Relaxed structures from a DFT study of the etch step (*Si)GeH(OH)2 → *Si(OH) + GeH(OH)(g) (GeH(OH) leaving) on Si(111), with one H on each top Si atom

They can include metastable forms, forms that only their symmetry keeps from distorting, and reference structures, such as a clean host or a free molecule. Many lattices were held, and may come from another functional. Learned potentials proposed many of the starting structures, and made any amorphous part.

A slab (1 Ge, 20 H, 2 O and 54 Si atoms), relaxed in r2SCAN+rVV10 with the first 27 atoms held:
77
Lattice="11.531 0 0 -5.7655 9.9861 0 0 0 27.5" pbc="T T F"
H 1.922 1.11 6
H 5.765 1.11 6
H 9.609 1.11 6
H 0 4.438 6
H 3.844 4.438 6
H 7.687 4.438 6
H -1.922 7.767 6
H 1.922 7.767 6
H 5.766 7.767 6
Si 1.922 1.11 7.496
Si 5.765 1.11 7.496
Si 9.609 1.11 7.496
Si 0 4.438 7.496
Si 3.844 4.438 7.496
Si 7.687 4.438 7.496
Si -1.922 7.767 7.496
Si 1.922 7.767 7.496
Si 5.766 7.767 7.496
Si 0 0 8.28
Si 3.844 0 8.28
Si 7.687 0 8.28
Si -1.922 3.329 8.28
Si 1.922 3.329 8.28
Si 5.766 3.329 8.28
Si -3.844 6.657 8.28
Si 0 6.657 8.28
Si 3.844 6.657 8.28
Si 1.921 3.329 10.629
Si 5.765 3.329 10.629
Si 9.608 3.327 10.628
Si 0 6.657 10.628
Si 3.843 6.659 10.63
Si 7.686 6.657 10.624
Si -1.923 9.983 10.623
Si 1.924 9.985 10.629
Si 5.763 9.985 10.628
Si 0 2.218 11.414
Si 3.843 2.214 11.405
Si 7.687 2.218 11.416
Si -1.924 5.547 11.409
Si 1.922 5.548 11.418
Si 5.766 5.549 11.414
Si -3.844 8.875 11.407
Si 0 8.877 11.409
Si 3.844 8.876 11.425
Si 0.003 2.213 13.765
Si 3.843 2.205 13.752
Si 7.689 2.217 13.768
Si -1.927 5.553 13.758
Si 1.924 5.554 13.773
Si 5.772 5.557 13.766
Si -3.846 8.874 13.754
Si 0.004 8.873 13.756
Si 3.847 8.873 13.781
Si 1.923 1.101 14.528
Si 5.766 1.103 14.522
Si 9.612 1.11 14.531
Si -0.005 4.437 14.509
Si 3.853 4.426 14.498
Si 7.689 4.436 14.525
Si -1.922 7.772 14.518
Si 1.92 7.772 14.542
Si 5.773 7.771 14.543
H 1.927 1.093 16.021
H 5.757 1.103 16.017
H 9.619 1.126 16.026
H -0.033 4.448 16.01
H 7.695 4.442 16.021
H -1.921 7.77 16.014
H 1.89 7.784 16.033
H 5.803 7.779 16.033
Ge 3.836 4.398 16.879
H 1.561 3.99 17.129
O 3.85 6.139 17.31
O 2.359 3.652 17.554
H 4.946 3.666 17.642
H 3.808 6.265 18.265

A slab (1 Ge, 20 H, 2 O and 54 Si atoms), relaxed in r2SCAN+rVV10 with the first 27 atoms held:
77
Lattice="11.531 0 0 -5.7655 9.9861 0 0 0 27.5" pbc="T T F"
H 1.922 1.11 6
H 5.765 1.11 6
H 9.609 1.11 6
H 0 4.438 6
H 3.844 4.438 6
H 7.687 4.438 6
H -1.922 7.767 6
H 1.922 7.767 6
H 5.766 7.767 6
Si 1.922 1.11 7.496
Si 5.765 1.11 7.496
Si 9.609 1.11 7.496
Si 0 4.438 7.496
Si 3.844 4.438 7.496
Si 7.687 4.438 7.496
Si -1.922 7.767 7.496
Si 1.922 7.767 7.496
Si 5.766 7.767 7.496
Si 0 0 8.28
Si 3.844 0 8.28
Si 7.687 0 8.28
Si -1.922 3.329 8.28
Si 1.922 3.329 8.28
Si 5.766 3.329 8.28
Si -3.844 6.657 8.28
Si 0 6.657 8.28
Si 3.844 6.657 8.28
Si 3.843 0.004 10.628
Si 7.69 0.004 10.629
Si 1.924 3.324 10.627
Si 5.766 3.327 10.634
Si 9.607 3.326 10.629
Si -0.004 6.66 10.616
Si 3.848 6.658 10.628
Si 7.684 6.656 10.629
Si -5.765 9.985 10.627
Si 0 2.218 11.411
Si 3.846 2.221 11.43
Si 7.687 2.22 11.433
Si -1.919 5.548 11.401
Si 1.919 5.549 11.385
Si 5.765 5.544 11.428
Si -3.842 8.876 11.412
Si 0.001 8.876 11.397
Si 3.845 8.877 11.415
Si -1.917 5.552 13.744
Si 1.913 5.559 13.725
Si 0.003 8.872 13.738
Si 0.001 2.218 13.76
Si 3.849 2.219 13.794
Si 7.689 2.222 13.793
Si 5.783 5.552 13.79
Si -3.839 8.874 13.762
Si 3.846 8.877 13.766
Si 1.917 1.105 14.528
Si 5.771 1.088 14.534
Si 9.616 1.108 14.534
Si 0.004 4.441 14.507
Si 7.713 4.445 14.546
Si 3.831 4.466 14.501
Si -1.913 7.767 14.515
Si 1.92 7.768 14.514
Si 5.77 7.776 14.538
H 5.764 0.99 16.024
H 1.895 1.095 16.023
H 9.634 1.102 16.028
H 0.019 4.452 16.004
H 7.786 4.492 16.032
H -1.902 7.768 16.01
H 1.903 7.754 16.008
H 5.774 7.788 16.032
O 3.765 4.607 16.197
H 2.979 4.217 16.616
H 3.878 1.599 17.374
Ge 5.179 3.545 17.567
O 3.752 2.426 17.852
H 4.681 4.564 18.679

A slab (18 H, 1 O and 54 Si atoms), relaxed in r2SCAN+rVV10 with the first 27 atoms held:
73
Lattice="11.531 0 0 -5.7655 9.9861 0 0 0 27.5" pbc="T T F"
H 1.922 1.11 6
H 5.766 1.11 6
H 9.609 1.11 6
H 0 4.438 6
H 3.844 4.438 6
H 7.687 4.438 6
H -1.922 7.767 6
H 1.922 7.767 6
H 5.766 7.767 6
Si 1.922 1.11 7.496
Si 5.766 1.11 7.496
Si 9.609 1.11 7.496
Si 0 4.438 7.496
Si 3.844 4.438 7.496
Si 7.687 4.438 7.496
Si -1.922 7.767 7.496
Si 1.922 7.767 7.496
Si 5.766 7.767 7.496
Si 0 0 8.28
Si 3.844 0 8.28
Si 7.687 0 8.28
Si -1.922 3.329 8.28
Si 1.922 3.329 8.28
Si 5.766 3.329 8.28
Si -3.844 6.658 8.28
Si 0 6.658 8.28
Si 3.844 6.658 8.28
Si 0 0 10.627
Si 3.844 0 10.627
Si -1.921 3.329 10.628
Si 1.921 3.329 10.627
Si 5.768 3.329 10.626
Si -3.842 6.658 10.628
Si 0 6.657 10.63
Si 3.844 6.658 10.627
Si 1.922 9.985 10.628
Si 0.001 2.218 11.414
Si 3.845 2.221 11.407
Si 7.689 2.218 11.412
Si -1.922 5.547 11.416
Si 1.925 5.546 11.414
Si 5.765 5.547 11.408
Si -3.843 8.877 11.414
Si 0.001 8.877 11.415
Si 3.845 8.876 11.414
Si 0 2.22 13.765
Si 3.841 2.226 13.757
Si 7.688 2.219 13.761
Si -1.923 5.548 13.769
Si 1.917 5.55 13.766
Si 5.758 5.547 13.757
Si -3.845 8.878 13.765
Si 0 8.877 13.767
Si 3.842 8.875 13.766
Si 1.924 1.111 14.523
Si 5.763 1.113 14.517
Si 9.61 1.109 14.524
Si -0.002 4.436 14.53
Si 3.833 4.444 14.541
Si 7.682 4.439 14.518
Si -1.923 7.768 14.526
Si 1.921 7.767 14.53
Si 5.766 7.766 14.523
H 1.927 1.109 16.018
H 5.765 1.12 16.015
H 9.607 1.111 16.019
H -0.005 4.436 16.025
H 7.675 4.433 16.016
H -1.923 7.769 16.022
H 1.918 7.771 16.024
H 5.77 7.765 16.019
O 3.74 4.499 16.202
H 4.454 4.086 16.697

A free molecule (1 Ge, 2 H and 1 O atoms), relaxed in r2SCAN+rVV10:
4
pbc="F F F"
Ge 0.828 0.459 -0.268
H 0.215 1.613 0.646
O -0.574 -0.617 0.043
H -0.468 -1.455 -0.421
